Relaxed surfaces of N3Lu2HfGa3Ti3 (Cm)

Miller indices refer to the conventional cell with roughly a = 5.5 Å, b = 9.5 Å, c = 13.5 Å, beta = 90.1°. A slab's termination, or an adsorbate's site, needn't be the most stable one. Unless it was free, the lattice is the bulk crystal's, which may come from another functional.

A (001) slab (6 Ga, 2 Hf, 4 Lu, 6 N and 6 Ti atoms), relaxed in r2SCAN with the first 9 atoms held:
24
Lattice="5.4774 0 0 -2.7387 4.7332 0 0 0 26.6939" pbc="T T F"
Ga 4.384 0 12.45
Ga 0.546 2.201 12.451
Ga 3.285 2.532 12.451
Lu 1.858 0 14.314
Ti 4.548 1.549 14.734
Ti 1.809 3.184 14.734
N -0.001 0 15.768
N 2.74 1.601 15.768
N 0.002 3.132 15.768
Lu 3.647 0 7.601
Hf 0.948 1.555 7.914
Hf -1.791 3.178 7.914
N 0.007 0 9.138
N 2.748 1.6 9.152
N 0.009 3.133 9.152
Ti 4.551 1.544 10.16
Ti 1.812 3.189 10.16
Lu 1.859 0 10.585
Ti 0.942 1.55 16.802
Ti -1.797 3.183 16.802
Lu 3.638 0 17.343
Ga -0.47 2.323 19.046
Ga 2.268 2.411 19.046
Ga 0.984 0 19.067

A (130) slab (24 Ga, 8 Hf, 16 Lu, 24 N and 24 Ti atoms), relaxed in r2SCAN with the first 48 atoms held:
96
Lattice="9.482 0 0 0.0046 13.5096 0 0 0 27.816" pbc="T T F"
Ga 7.916 9.943 11.434
Ti 0.036 7.681 11.612
Lu 3.137 8.094 11.612
Lu 3.151 11.998 11.618
Hf 0.038 12.307 11.619
Ti 6.328 7.681 11.663
Hf 6.335 12.307 11.66
Ga 3.798 3.318 11.993
Ga 8.857 3.32 11.985
N 4.726 0 12.529
N 7.919 0.009 12.537
N 4.746 6.637 12.538
N 7.92 6.637 12.519
N 1.59 0.009 12.552
N 1.575 6.637 12.56
Ga 0.636 9.943 13.1
Ga 5.701 9.938 13.088
Ti 3.165 1.045 13.415
Ti 3.167 5.603 13.417
Ti 9.456 1.045 13.467
Lu 6.351 1.457 13.464
Lu 6.356 5.183 13.466
Ti 9.46 5.603 13.467
Ga 1.582 3.32 13.639
Ga 3.18 9.943 14.169
Ti 4.782 7.681 14.346
Lu 7.884 8.095 14.346
Ti 1.592 7.682 14.397
Lu 7.897 11.999 14.353
Hf 1.6 12.307 14.394
Hf 4.784 12.307 14.353
Ga 4.121 3.32 14.719
Ga 8.545 3.319 14.728
N 3.183 0.009 15.272
N 6.336 0.009 15.286
N 9.473 0.001 15.263
N 0.01 6.637 15.273
N 3.184 6.638 15.254
N 6.322 6.638 15.294
Ga 0.966 9.939 15.823
Ga 5.382 9.944 15.834
Ti 7.911 1.045 16.15
Ti 4.721 1.045 16.201
Lu 1.615 1.457 16.198
Lu 1.62 5.184 16.2
Ti 4.725 5.604 16.201
Ti 7.914 5.604 16.152
Ga 6.329 3.321 16.373
Ga 0.552 9.945 7.782
Ga 5.787 9.93 7.761
Ga 3.143 9.942 8.432
Lu 7.899 8.111 8.946
Lu 7.904 11.938 8.874
Hf 4.763 12.306 8.928
Hf 1.585 12.36 8.954
Ti 1.574 7.686 9.099
Ti 4.76 7.735 9.069
N 9.453 0.014 9.71
N 3.195 0.062 9.696
N 6.335 13.462 9.733
N 3.196 6.585 9.752
N 9.478 6.603 9.772
N 6.308 6.668 9.791
Ga 0.991 9.963 10.376
Ga 5.327 9.969 10.395
Ti 7.856 0.988 10.649
Ti 4.767 1.024 10.738
Ti 7.86 5.63 10.69
Lu 1.613 1.391 10.754
Lu 1.615 5.227 10.778
Ti 4.768 5.604 10.761
Ga 6.337 3.306 10.991
Ga 7.902 9.971 16.839
Ti 9.477 7.683 17.042
Lu 3.146 8.077 17.027
Ti 6.38 7.655 17.117
Lu 3.158 12.099 17.12
Hf 0.01 12.331 17.119
Hf 6.366 12.365 17.194
Ga 3.799 3.33 17.406
Ga 8.883 3.332 17.387
N 7.932 6.627 18.017
N 4.762 6.688 18.033
N 7.933 0.055 18.095
N 1.569 6.721 18.053
N 1.584 13.467 18.137
N 4.746 13.503 18.111
Ti 3.177 1.089 18.743
Ti 0.004 5.574 18.733
Ti 3.178 5.621 18.703
Ti 0.011 1.142 18.768
Lu 6.336 1.544 18.874
Lu 6.343 5.186 18.875
Ga 1.617 3.361 19.324
Ga 4.156 3.367 19.998
Ga 8.511 3.362 20.01

A (110) slab (18 Ga, 6 Hf, 12 Lu, 18 N and 18 Ti atoms), relaxed in r2SCAN with the first 24 atoms held:
72
Lattice="5.4684 0 0 0.0027 13.5096 0 0 0 27.9378" pbc="T T F"
N 0.003 0.009 12.403
Ti 3.616 1.045 12.387
Ti 3.619 5.604 12.388
N 5.455 6.638 12.401
Lu 1.813 8.095 12.361
Ga 4.371 9.943 12.398
Lu 1.821 11.999 12.373
Ga 2.195 3.319 13.023
Ga 4.922 3.321 13.34
Ti 0.936 1.046 13.938
Ti 0.937 5.604 13.94
N 2.732 0.001 13.951
N 2.743 6.638 13.968
Ti 4.551 7.682 14.001
Hf 4.558 12.308 14.001
Ga 0.572 9.944 14.597
Ga 3.295 9.94 14.922
Ga 1.112 3.321 15.545
N 0.033 6.639 15.539
N 0.024 0.01 15.555
Lu 3.671 1.458 15.573
Lu 3.674 5.185 15.577
Ti 1.871 7.683 15.552
Hf 1.868 12.308 15.557
Ga 1.516 9.968 7.551
Lu 4.308 11.964 7.561
Lu 4.355 8.164 7.699
N 2.705 0.037 7.757
Ti 1.084 1.118 7.796
Ti 1.094 5.568 7.848
N 2.713 6.639 7.876
Ga 5.025 3.334 8.226
Ga 2.229 3.332 8.698
N 5.461 13.469 9.049
Ti 3.685 1.065 9.132
Ti 3.704 5.582 9.195
N 0.024 6.671 9.153
Hf 1.799 12.299 9.25
Ti 1.804 7.709 9.341
Ga 3.255 9.962 9.836
Ga 0.553 9.95 10.165
N 2.751 0 10.807
Lu 0.948 1.452 10.845
Ga 3.859 3.31 10.808
N 2.772 6.636 10.83
Ti 4.606 7.684 10.814
Hf 4.592 12.323 10.78
Lu 0.944 5.18 10.868
Ti 0.884 1.024 17.148
Ti 0.89 5.615 17.122
N 2.725 6.661 17.107
Lu 4.552 8.13 17.071
Lu 4.552 11.989 17.135
Ga 1.647 9.965 17.167
N 2.738 13.483 17.158
Ga 4.964 3.317 17.792
Ga 2.252 3.316 18.077
Ti 3.69 1.052 18.629
Ti 3.701 5.602 18.581
N 5.448 0.015 18.83
N 0.015 6.629 18.774
Ti 1.801 7.729 18.759
Hf 1.789 12.299 18.838
Ga 3.315 9.983 19.315
Ga 0.473 9.954 19.794
N 2.805 6.657 20.053
Ti 4.427 7.717 20.103
N 2.814 0.049 20.159
Lu 1.16 5.137 20.229
Lu 1.138 1.535 20.304
Ga 3.944 3.345 20.321
Hf 4.469 12.377 20.318

A (010) slab (18 Ga, 6 Hf, 12 Lu, 18 N and 18 Ti atoms), relaxed in r2SCAN with the first 24 atoms held:
72
Lattice="5.4774 0 0 0.0053 13.5096 0 0 0 27.8915" pbc="T T F"
N 2.748 0.008 12.391
Ti 4.544 1.044 12.353
Ti 4.548 5.603 12.355
N 2.74 6.637 12.406
Ti 0.934 7.681 12.353
Hf 0.939 12.306 12.359
Ga 0.546 3.319 13.006
Ga 4.935 9.942 13
Ga 3.285 3.319 13.337
Ga 2.196 9.942 13.344
N 5.479 6.637 13.937
N 0.009 0.008 13.952
Ti 1.805 1.044 13.99
Ti 1.809 5.603 13.989
Ti 3.672 7.681 13.99
Hf 3.677 12.306 13.984
N 2.716 0 15.538
Lu 4.59 1.456 15.538
Ga 1.645 3.318 15.538
Lu 4.596 5.182 15.538
N 2.738 6.636 15.538
Lu 0.882 8.094 15.538
Ga 3.841 9.938 15.538
Lu 0.897 11.998 15.538
Hf 3.751 12.389 7.572
N 5.454 0.048 7.744
Ti 1.65 1.087 7.705
Ti 1.643 5.585 7.786
Ti 3.792 7.69 7.781
N 5.459 6.638 7.853
Ga 2.285 9.947 8.16
Ga 3.172 3.332 8.27
Ga 4.879 9.979 8.624
Ga 0.547 3.324 8.711
N 2.77 13.49 9.124
Ti 4.543 1.084 9.233
N 2.735 6.649 9.19
Hf 0.943 12.267 9.157
Ti 4.534 5.561 9.282
Ti 0.931 7.744 9.254
Lu 1.837 1.423 10.803
Ga 4.355 3.31 10.822
Lu 1.841 5.191 10.838
N 5.474 6.647 10.828
Lu 3.635 8.11 10.837
Ga 1.119 9.958 10.785
Lu 3.65 12.007 10.779
N 5.463 13.489 10.782
Ti 1.812 1.025 17.093
Ti 1.818 5.606 17.073
N 5.475 6.649 17.11
Ti 3.651 7.691 17.07
Hf 3.672 12.311 17.113
N 0.024 13.489 17.137
Ga 3.257 3.308 17.777
Ga 2.19 9.954 17.761
Ga 0.455 3.318 18.074
Ga 4.998 9.968 18.129
Ti 4.505 1.014 18.735
Ti 4.486 5.627 18.665
Ti 0.971 7.681 18.68
N 2.729 6.647 18.806
Hf 0.995 12.325 18.765
N 2.773 13.496 18.889
N 5.455 6.648 20.021
N 5.449 0.017 20.147
Lu 1.62 1.535 20.222
Lu 1.605 5.14 20.182
Lu 3.836 8.152 20.193
Ga 4.291 3.335 20.303
Lu 3.896 11.96 20.33
Ga 1.202 9.967 20.383
